Relaxed point defects in Ni2CoTi3P6O24 (R3)

Each is one defect in a periodic cell, named by the atoms that it adds and removes. Nearby atoms may have rearranged, and its site needn't be the most stable one. Unless it was free, the lattice is the bulk crystal's, which may come from another functional.

One O vacancy (Co2Ni4O47P12Ti6, net moment 2 μB), relaxed in r2SCAN+U:
71
Lattice="-4.2767 -7.4057 0.0069 4.283 -7.4093 0.0034 -4.2907 12.3382 13.5863" pbc="T T T"
Ni -4.262 -7.393 0.018
Ti 0.008 -9.872 0.379
O 0.663 -6.402 0.448
O -1.607 -4.775 0.436
O 0.94 -3.618 0.447
O 2.773 -7.184 1.448
O 0.629 -1.374 1.419
O -3.385 -6.129 1.461
P 1.268 -7.116 1.661
P -2.508 -4.907 1.671
P 1.276 -2.72 1.652
O -1.46 -9.998 1.815
O 0.643 -8.52 1.824
O -3.399 -3.646 1.83
O 0.897 -6.321 2.917
O -1.597 -4.95 2.902
O 0.806 -3.476 2.907
Co -0.048 0.093 2.899
Ni 0.02 -9.884 3.357
O -2.586 -7.296 3.824
O -0.853 -1.466 3.794
Ti 0.049 -4.915 3.874
O -4.872 -3.875 4.806
P -1.208 2.044 4.782
O -0.832 -8.658 4.908
O -2.796 -2.416 4.935
P -1.743 -7.396 5.043
P -1.26 -2.189 5.028
O -0.804 -6.167 5.242
O -0.609 -3.595 5.216
O -2.751 2.326 5.163
O -0.722 1.331 6.133
O -2.599 -7.458 6.327
Ti -4.314 -2.546 6.255
O -0.845 -1.434 6.306
Ni -4.263 2.437 6.778
O -3.698 -3.998 7.234
O -3.35 -1.252 7.233
Ti -0.003 0.002 7.166
O -1.632 5.069 7.184
O -1.559 -4.778 8.169
O -3.672 1.008 8.161
O -3.378 3.685 8.173
P -3.042 -4.688 8.442
P -3.016 -0.333 8.416
P -2.541 4.923 8.416
O -1.483 -0.164 8.596
O 0.595 1.317 8.628
O -3.424 6.175 8.621
Co -4.281 2.454 9.606
O -3.438 -3.883 9.693
O -3.487 -1.059 9.695
O -1.617 4.876 9.652
Ni -0.008 -0.036 10.154
O -5.142 0.92 10.545
O -2.522 2.48 10.53
O -5.199 3.955 10.542
Ti -4.284 -2.483 10.628
O -0.789 1.236 11.729
O -4.973 6.09 11.728
O -2.812 7.448 11.737
P -5.545 0.257 11.803
P -1.747 2.465 11.791
P -5.564 4.649 11.797
O -4.908 -1.145 12.035
O -0.856 3.72 12.024
O -7.096 4.8 12.034
O -2.663 2.413 13.043
O -5.133 1.076 13.058
O -5.055 3.892 13.054
Ti -4.285 7.411 13.088
